Relaxed structures from a DFT study of N on O's site in amorphous In-Ga oxide (In:Ga = 1:5)

They can include metastable forms and reference structures, such as a clean host or a free molecule. Learned potentials proposed many of the starting structures, and made any amorphous part.

A periodic cell (Ga60In12NO107, charge -1), relaxed in HSE06:
180
Lattice="12.9607 0 0 0 12.9607 0 0 0 12.9607" pbc="T T T"
O 4.926 11.789 0.139
O 12.87 2.246 0.24
O 3.266 4.968 0.23
Ga 5.464 0.946 0.312
Ga 11.945 3.863 0.411
O 10.634 9.858 0.512
Ga 4.499 6.286 0.75
O 5.187 2.866 0.948
O 10.876 6.82 0.944
Ga 3.114 12.246 0.914
O 0.543 4.924 0.986
O 3.528 7.801 1.035
O 7.912 10.826 0.97
Ga 8.629 12.652 1.001
O 7.881 7.269 1.103
Ga 9.355 2.959 1.238
Ga 11.628 11.839 1.205
O 7.857 4.011 1.302
In 12.165 8.628 1.315
O 5.662 9.368 1.315
O 1.079 7.907 1.407
O 2.324 2.66 1.569
Ga 6.174 11.198 1.554
O 4.28 0.547 1.735
O 6.857 0.065 1.787
Ga 0.585 1.524 1.829
O 2.667 10.584 1.756
O 10.736 4.08 1.945
O 5.773 5.628 1.895
O 1.639 12.927 1.928
O 8.966 1.366 1.951
O 12.674 10.59 2.056
Ga 6.146 3.862 2.227
Ga 4.099 9.466 2.238
O 10 11.814 2.218
O 12.036 0.453 2.266
Ga 1.556 4.18 2.285
In 9.386 9.789 2.282
Ga 10.428 5.892 2.437
Ga 3.74 2.103 2.546
Ga 1.2 11.322 2.766
Ga 7.399 7.199 2.881
Ga 2.021 7.335 2.862
O 2.561 5.529 3.04
O 5.036 11.093 3.048
O 0.376 2.983 3.113
O 10.975 8.498 3.112
Ga 7.529 1.052 3.277
O 7.835 9.022 3.358
O 4.492 3.551 3.499
O 8.886 6.144 3.496
O 3.408 8.41 3.54
O 6.9 2.799 3.618
O 11.734 5.786 3.714
In 10.782 0.115 3.848
O 3.426 1.112 4.127
O 6.089 7.157 4.157
O 0.827 7.522 4.229
Ga 4.612 12.523 4.155
In 11.841 3.713 4.306
O 8.888 0.678 4.43
Ga 3.698 4.996 4.476
Ga 11.853 7.536 4.495
O 0.846 11.411 4.558
O 6.251 0.314 4.665
O 9.891 3.847 4.996
Ga 7.148 9.418 5.038
O 11.416 1.609 5.221
Ga 9.465 5.596 5.235
O 10.884 11.437 5.19
Ga 6.041 3.073 5.256
Ga 4.063 8.242 5.256
Ga 3.123 2.161 5.625
O 2.547 3.916 5.559
O 5.416 4.828 5.575
O 3.522 6.483 5.611
Ga 12.456 10.586 5.628
O 7.898 10.982 5.602
O 3.793 11.752 5.56
O 5.409 9.423 5.683
Ga 6.649 6.574 5.774
O 10.675 6.815 5.887
O 12.476 8.777 5.879
In 9.268 1.993 5.979
Ga 1.285 7.913 6.016
O 7.882 8.016 6.002
O 12.787 3.75 6.203
Ga 7.044 12.528 6.194
O 2.701 9.008 6.27
In 1.934 12.176 6.274
O 4.815 2.205 6.39
O 7.999 5.468 6.388
O 7.4 2.772 6.534
Ga 9.585 11.484 6.567
O 2.018 1.242 6.705
O 0.618 6.397 6.834
Ga 12.067 2.209 6.883
O 8.628 0.099 6.979
Ga 1.325 4.664 6.955
Ga 4.456 5.566 7.167
In 4.406 10.576 7.233
O 0.343 11.132 7.165
O 5.602 6.999 7.25
O 9.716 9.738 7.309
O 10.403 2.479 7.644
Ga 8.667 8.304 7.597
O 5.885 12.145 7.609
Ga 7.501 4.229 7.662
In 11.671 6.976 7.717
O 12.85 1.03 8.01
O 2.938 5.147 8.046
O 10.869 11.776 8.032
O 2.744 11.483 8.124
Ga 5.033 2.567 8.21
O 5.715 4.31 8.243
Ga 1.602 1.727 8.509
O 9.6 7.034 8.548
O 1.002 3.584 8.57
Ga 1.324 10.394 8.619
O 11.942 8.751 8.784
O 7.425 9.014 8.784
Ga 10.796 10.106 8.77
O 3.371 2.449 8.926
Ga 5.899 7.885 8.89
O 4.718 9.354 8.872
O 8.768 4.27 9.004
Ga 12.127 12.661 9.007
N 1.713 8.697 9.181
Ga 6.111 12.721 9.348
O 6.127 1.631 9.36
Ga 9.976 2.804 9.384
O 12.378 6.033 9.441
Ga 2.755 4.122 9.593
O 6.953 6.436 9.694
Ga 8.717 5.993 9.769
O 4.486 6.973 9.842
Ga 3.376 8.486 9.89
O 0.192 11.35 9.896
O 7.688 11.95 10.014
O 1.586 0.855 10.095
Ga 12.748 4.362 10.111
O 10.896 0.372 10.199
O 11.575 2.978 10.211
O 8.704 1.794 10.253
In 0.218 7.911 10.348
Ga 7.829 10.034 10.293
O 9.844 10.427 10.343
O 4.582 12.271 10.344
Ga 5.539 5.568 10.611
Ga 9.124 12.941 10.669
O 4.212 4.261 10.801
Ga 3.116 0.429 10.893
Ga 7.061 2.397 10.897
O 1.485 4.295 10.966
O 6.217 9.889 11.268
O 6.777 4.156 11.352
O 9.203 5.832 11.537
O 11.4 7.98 11.512
Ga 4.651 10.794 11.519
O 8.453 8.708 11.559
O 3.472 9.368 11.603
Ga 0.706 11.343 11.714
O 1.643 7.069 11.755
Ga 10.157 9.308 11.795
O 12.096 5.048 11.911
In 11.47 1.28 11.963
O 6.846 1.103 12.142
O 3.954 1.595 12.067
Ga 10.858 6.351 12.127
O 2.399 12.108 12.125
O 5.785 6.56 12.308
O 0.676 9.604 12.284
Ga 1.52 5.404 12.45
O 9.605 12.889 12.448
Ga 4.016 3.397 12.48
O 12.371 12.347 12.572
O 10.342 2.905 12.679
Ga 2.147 8.54 12.828
In 6.786 8.552 12.78
In 7.582 5.481 12.88
